Relaxed point defects in Ca3AlN3 (P63/m)

Each is one defect in a periodic cell, named by the atoms that it adds and removes. Nearby atoms may have rearranged, and its site needn't be the most stable one. Unless it was free, the lattice is the bulk crystal's, which may come from another functional.

One N vacancy (Al12Ca36N35, net moment 0.9 μB), relaxed in r2SCAN:
83
Lattice="0 0 -10.0595 0 -12.4169 0 -10.7534 6.2085 0" pbc="T T T"
Ca -1.497 -10.832 -8.802
Ca -4.478 -8.48 -8.802
N -6.152 -6.788 -8.802
Ca -8.496 -5.752 -8.802
Ca -1.265 -5.688 -8.802
Ca -5.109 -4.483 -8.802
N -2.82 -3.781 -8.802
N -9.968 -3.738 -8.802
Ca -7.89 -2.178 -8.802
Ca -0.744 -2.202 -8.802
Al -10.72 -2.081 -8.802
Al -3.574 -2.1 -8.802
N -5.393 -1.912 -8.802
N -9.676 -0.572 -8.802
N -2.485 -0.631 -8.802
Ca -4.88 0.46 -8.802
Ca -8.696 1.742 -8.802
N -6.468 2.492 -8.802
Al -7.238 4.154 -8.802
N -9.052 4.336 -8.802
Al -3.57 -10.334 -6.437
N -1.735 -10.518 -6.298
N -4.32 -8.644 -6.305
Ca -5.856 -6.653 -6.288
N -8.248 -5.621 -6.28
N -1.079 -5.644 -6.305
N -5.347 -4.323 -6.285
Al -7.172 -4.133 -6.285
Al -0.007 -4.145 -6.279
Ca -10.013 -4.012 -6.288
Ca -2.853 -4.036 -6.285
N -7.918 -2.456 -6.285
N -0.771 -2.482 -6.275
Ca -5.644 -1.729 -6.291
Ca -9.428 -0.454 -6.291
Ca -2.273 -0.447 -6.268
N -4.649 0.588 -6.292
N -8.938 1.881 -6.283
Ca -6.426 2.174 -6.278
Ca -9.255 4.481 -6.282
Ca -2.064 -7.945 -6.153
Ca -1.528 -10.68 -3.772
Ca -4.371 -8.429 -3.772
N -1.813 -8.081 -3.772
N -6.104 -6.794 -3.772
Ca -8.499 -5.755 -3.772
Ca -1.308 -5.737 -3.772
Ca -5.108 -4.477 -3.772
N -2.832 -3.751 -3.772
N -10.003 -3.734 -3.772
Ca -7.899 -2.17 -3.772
Ca -0.749 -2.186 -3.772
Al -10.737 -2.064 -3.772
Al -3.584 -2.076 -3.772
N -5.404 -1.881 -3.772
N -9.685 -0.568 -3.772
N -2.51 -0.587 -3.772
Ca -4.875 0.458 -3.772
Ca -8.688 1.74 -3.772
N -6.42 2.477 -3.772
Al -7.186 4.146 -3.772
N -9.009 4.325 -3.772
Ca -2.064 -7.945 -1.391
Ca -5.856 -6.653 -1.257
N -8.248 -5.621 -1.265
N -5.347 -4.323 -1.259
Al -7.172 -4.133 -1.26
Al -0.007 -4.145 -1.266
Ca -10.013 -4.012 -1.257
Ca -2.853 -4.036 -1.259
N -7.918 -2.456 -1.26
N -0.771 -2.482 -1.27
Ca -5.644 -1.729 -1.253
Ca -9.428 -0.454 -1.253
Ca -2.273 -0.447 -1.277
N -4.649 0.588 -1.252
N -8.938 1.881 -1.262
Ca -6.426 2.174 -1.267
Ca -9.255 4.481 -1.262
N -1.735 -10.518 -1.246
N -4.32 -8.644 -1.239
N -1.079 -5.644 -1.24
Al -3.57 -10.334 -1.107
